Relaxed crystal structures

BiCdO2Cl (P21/m), relaxed in PBE:
{"group": "P2_1/m", "cell": {"a": 6.428, "b": 4.259, "c": 7.64, "beta": 94.76}, "sites": [["Bi", "2e", 0.1853, 0.25, 0.393], ["Cd", "2e", 0.1385, 0.25, 0.8835], ["O", "2e", 0.9522, 0.25, 0.5948], ["O", "2e", 1.0009, 0.25, 0.146], ["Cl", "2e", 0.5011, 0.25, 0.782]]}

K2OsO2Cl4 (I4/mmm), relaxed in PBE:
{"group": "I4/mmm", "cell": {"a": 7.203, "c": 8.868}, "sites": [["Os", "2a", 0, 0, 0], ["K", "4d", 0, 0.5, 0.25], ["O", "4e", 0, 0, 0.1969], ["Cl", "8h", 0.2372, 0.2372, 0]]}

LaBi2O4Cl (P4/mmm), relaxed in PBE:
{"group": "P4/mmm", "cell": {"a": 3.989, "c": 9.271}, "sites": [["La", "1a", 0, 0, 0], ["Bi", "2h", 0.5, 0.5, 0.2805], ["O", "4i", 0, 0.5, 0.1638], ["Cl", "1b", 0, 0, 0.5]]}

Cs2MoO2Cl4 (Imm2), relaxed in PBE:
{"group": "Imm2", "cell": {"a": 9.988, "b": 7.5, "c": 7.441}, "sites": [["Mo", "2a", 0, 0, 0.056], ["O", "4d", 0, 0.1803, 0.1983], ["Cl", "4d", 0, 0.2234, 0.7899], ["Cl", "4c", 0.2394, 0, 0.0153], ["Cs", "4c", 0.2551, 0, 0.5241]]}

CrO2Cl2 (Fdd2), relaxed in PBE:
{"group": "Fdd2", "cell": {"a": 18.664, "b": 11.671, "c": 5.754}, "sites": [["Cr", "8a", 0, 0, 0], ["Cl", "16b", 0.0486, 0.8722, 0.2086], ["O", "16b", 0.0587, 0.057, 0.8417]]}

WO2Cl2 (Pnma), relaxed in PBE:
{"group": "Pnma", "cell": {"a": 7.739, "b": 15.77, "c": 3.924}, "sites": [["W", "4c", 0.1648, 0.25, 0.3028], ["O", "4c", 0.1477, 0.25, 0.7512], ["O", "4c", 0.3935, 0.25, 0.2565], ["Cl", "8d", 0.1297, 0.1059, 0.2285]]}

MoO2Cl2 (Pnma), relaxed in PBE:
{"group": "Pnma", "cell": {"a": 7.861, "b": 15.484, "c": 4.015}, "sites": [["Mo", "4c", 0.1797, 0.25, 0.3123], ["O", "4c", 0.1585, 0.25, 0.7396], ["O", "4c", 0.3989, 0.25, 0.2586], ["Cl", "8d", 0.1327, 0.1055, 0.2151]]}

MoO2Cl2 (Fmm2), relaxed in PBE:
{"group": "Fmm2", "cell": {"a": 15.393, "b": 5.611, "c": 5.65}, "sites": [["Mo", "4a", 0, 0, 0.06], ["O", "8c", 0, 0.24, 0.252], ["Cl", "8d", 0.1451, 0, 0.9624]]}

MoO2Cl2 (P4/mbm), relaxed in PBE:
{"group": "P4/mbm", "cell": {"a": 7.939, "c": 8.434}, "sites": [["Mo", "4g", 0.2764, 0.7764, 0], ["O", "8i", 0.493, 0.7523, 0], ["Cl", "8k", 0.2288, 0.7288, 0.2654]]}

MoO2Cl2 (C2/m), relaxed in PBE:
{"group": "C2/m", "cell": {"a": 11.23, "b": 11.229, "c": 8.208, "beta": 109.04}, "sites": [["Mo", "4i", 0.2764, 0, 0.0001], ["Mo", "4g", 0, 0.2236, 0], ["O", "8j", 0.3726, 0.1203, 0.0001], ["O", "8j", 0.1203, 0.1274, -0.0001], ["Cl", "4i", 0.2976, 0, 0.2886], ["Cl", "4i", 0.8398, 0, 0.2885], ["Cl", "8j", 0.0689, 0.2711, 0.2885]]}

PbBiO2Cl (Cmcm), relaxed in PBE:
{"group": "Cmcm", "cell": {"a": 5.716, "b": 12.718, "c": 5.655}, "sites": [["Bi", "4c", 0, 0.0871, 0.25], ["Pb", "4c", 0, 0.3938, 0.25], ["Cl", "4c", 0, 0.7443, 0.25], ["O", "8e", 0.2369, 0, 0]]}

CsCrO3Cl (R3m), relaxed in PBE:
{"group": "R3m", "cell": {"a": 6.472, "c": 15.417}, "sites": [["Cs", "3a", 0, 0, 0], ["Cr", "3a", 0, 0, 0.5515], ["Cl", "3a", 0, 0, 0.6934], ["O", "9b", 0.1375, 0.8625, 0.5207]]}

PbSbO2Cl (Cmcm), relaxed in PBE:
{"group": "Cmcm", "cell": {"a": 5.69, "b": 12.564, "c": 5.516}, "sites": [["Sb", "4c", 0, 0.0783, 0.25], ["Pb", "4c", 0, 0.3829, 0.25], ["Cl", "4c", 0, 0.7422, 0.25], ["O", "8e", 0.2271, 0, 0]]}
